Relaxed surfaces of NiS (Fm-3m)

Miller indices refer to the conventional cell with roughly a = 4.8 Å. A slab's termination, or an adsorbate's site, needn't be the most stable one. Unless it was free, the lattice is the bulk crystal's, which may come from another functional.

A (331) slab (20 Ni and 20 S atoms, net moment 1.3 μB), relaxed in r2SCAN with the first 14 atoms held:
40
Lattice="6.8311 0 0 1.7078 7.429 0 0 0 25.0439" pbc="T T F"
S 1.708 5.851 10.862
S 5.123 5.851 10.862
Ni 1.708 3.503 11.416
Ni 5.123 3.503 11.416
S 1.708 1.155 11.969
S 5.123 1.155 11.969
Ni 3.416 6.236 12.522
Ni 6.831 6.236 12.522
S 3.416 3.888 13.075
S 6.831 3.888 13.075
Ni 3.416 1.54 13.628
Ni 6.831 1.54 13.628
S 1.708 6.621 14.182
S 5.123 6.621 14.182
S 5.403 3.886 6.774
S 1.918 4.625 7.438
Ni 3.761 3.77 8.062
Ni 5.815 2.343 8.219
Ni 6.721 4.68 8.284
Ni 1.565 2.65 8.423
S 5.14 0.325 8.594
S 1.674 0.452 8.599
Ni 1.732 6.358 8.735
S 6.845 3.219 9.931
S 3.372 2.895 9.964
Ni 3.402 0.585 10.125
Ni 6.8 0.923 10.189
Ni 5.154 4.12 14.855
Ni 1.721 4.458 14.919
S 5.109 1.825 15.113
S 1.752 2.148 15.08
Ni 5.099 6.114 16.309
S 3.45 4.591 16.445
S 6.814 4.718 16.45
Ni 3.559 2.393 16.621
Ni 5.234 0.364 16.76
Ni 6.139 2.701 16.825
Ni 1.362 1.273 16.982
S 3.205 0.418 17.606
S 6.552 1.157 18.27

A (210) slab (20 Ni and 20 S atoms), relaxed in r2SCAN with the first 12 atoms held:
40
Lattice="5.8969 0 0 1.9783 8.8175 0 0 0 24.7784" pbc="T T F"
S 2.958 1.321 11.309
Ni 1.978 3.525 11.309
S 6.896 5.73 11.309
Ni 5.916 7.934 11.309
Ni 4.927 2.202 12.389
S 3.947 4.407 12.389
Ni 2.968 6.611 12.389
S 1.988 8.815 12.389
Ni 1.978 0.879 13.469
S 0.999 3.084 13.469
Ni 5.916 5.288 13.469
S 4.936 7.492 13.469
S 4.96 2.57 7.102
S 6.158 5.648 7.758
S 2.16 0.629 8.072
Ni 5.979 1.145 8.22
Ni 6.395 3.592 8.3
Ni 5.01 7.456 8.348
Ni 3.79 1.985 8.969
S 2.808 3.988 9.224
Ni 1.927 6.173 9.179
S 6.977 8.269 9.198
Ni 4.896 4.833 10.174
Ni 1.12 0.372 10.279
S 5.875 2.61 10.268
S 3.929 6.956 10.26
S 3.878 1.725 14.528
Ni 3.184 3.926 14.475
S 2.141 6.08 14.577
Ni 6.933 8.122 14.555
Ni 0.99 4.274 15.498
S 4.801 5.014 15.601
Ni 4.091 7.202 15.633
S 1.072 0.402 15.678
Ni 4.866 0.869 16.41
Ni 2.528 2.225 16.374
S 6.038 7.699 16.605
Ni 5.074 3.268 16.876
S 1.209 3.539 17.45
S 3.928 1.895 17.993

A (311) slab (16 Ni and 16 S atoms), relaxed in r2SCAN with the first 10 atoms held:
32
Lattice="3.4156 0 0 0 11.2884 0 0 0 25.63" pbc="T T F"
S 1.708 1.54 11.359
S 0 7.184 11.359
Ni 0 3.08 12.087
Ni 1.708 8.725 12.087
S 1.708 4.621 12.815
S 0 10.265 12.815
Ni 1.708 0.517 13.543
Ni 0 6.161 13.543
S 0 2.057 14.271
S 1.708 7.701 14.271
S 0 9.913 6.824
Ni 1.708 11.026 7.742
S 1.708 7.051 8.025
S 0 1.196 8.491
Ni 0 8.617 8.614
Ni 0 6.296 9.197
Ni 1.708 2.621 9.283
S 1.708 9.829 9.842
S 0 4.14 9.852
Ni 0 0.048 10.57
Ni 1.708 5.585 10.797
Ni 0 9.3 14.832
Ni 1.708 3.549 15.061
S 0 5.056 15.788
S 1.708 10.746 15.778
Ni 0 0.976 16.347
Ni 1.708 8.59 16.433
Ni 1.708 6.269 17.016
S 1.708 2.402 17.139
S 0 7.835 17.605
Ni 0 3.86 17.888
S 1.708 4.973 18.806
